Relaxed crystal structures

RbSrCl3 (R-3), relaxed in HSE06:
{"group": "R-3", "cell": {"a": 7.697, "c": 21.561}, "sites": [["Rb", "6c", 0, 0, 0.1405], ["Sr", "6c", 0, 0, 0.3432], ["Cl", "18f", 0.0202, 0.3933, 0.9245]]}
